Relaxed structures: Rh(111) on SrF2(111) (fluorite structure)

The metal film is strained to fit the substrate, and the learned potential PET-MAD placed it. DFT then relaxed the substrate's upper half and the film's two nearest planes, with the rest of the film rigid.

The substrate's slab alone (18 F and 9 Sr atoms), relaxed in r2SCAN+rVV10:
27
Lattice="6.1129 3.5293 0 -6.1129 3.5293 0 0 0 28.2469" pbc="T T F"
F -4.069 2.352 5.5
F 0.007 2.352 5.5
F -2.031 5.881 5.5
Sr -2.033 1.176 6.324
Sr -4.071 4.706 6.324
Sr 0.004 4.706 6.324
F -6.107 3.53 7.173
F -2.032 3.53 7.173
F 2.043 3.53 7.173
F -2.036 1.176 8.812
F -4.074 4.705 8.812
F 0.002 4.705 8.812
Sr 0 0 9.662
Sr -2.038 3.529 9.662
Sr 2.038 3.529 9.662
F -4.074 2.353 10.514
F 0.001 2.353 10.514
F 4.077 2.353 10.514
F -2.036 3.525 12.153
F 2.039 3.525 12.153
F 0.002 7.055 12.153
Sr -0.001 2.35 13.002
Sr -2.038 5.88 13.002
Sr 2.037 5.88 13.002
F -4.075 4.703 13.824
F 0 4.703 13.824
F 4.075 4.703 13.824

The strained film alone (28 Rh atoms), relaxed in r2SCAN+rVV10:
28
Lattice="6.1129 3.5293 0 -6.1129 3.5293 0 0 0 28.2469" pbc="T T F"
Rh 2.597 1.554 16.07
Rh -0.023 2.058 16.07
Rh -2.643 2.562 16.07
Rh -5.263 3.067 16.07
Rh 4.343 3.571 16.07
Rh 1.723 4.075 16.07
Rh -0.896 4.579 16.07
Rh -0.316 0.545 18.234
Rh 1.43 2.562 18.234
Rh -1.19 3.066 18.234
Rh -3.81 3.57 18.234
Rh 3.177 4.579 18.234
Rh 0.557 5.083 18.234
Rh -2.063 5.587 18.234
Rh 1.138 1.05 20.398
Rh -1.481 1.554 20.398
Rh 2.885 3.066 20.398
Rh 0.265 3.571 20.398
Rh -2.355 4.075 20.398
Rh 2.012 5.587 20.398
Rh -0.608 6.092 20.398
Rh 2.594 1.554 22.585
Rh -0.026 2.058 22.585
Rh -2.646 2.562 22.585
Rh -5.266 3.067 22.585
Rh 4.34 3.571 22.585
Rh 1.721 4.075 22.585
Rh -0.899 4.579 22.585
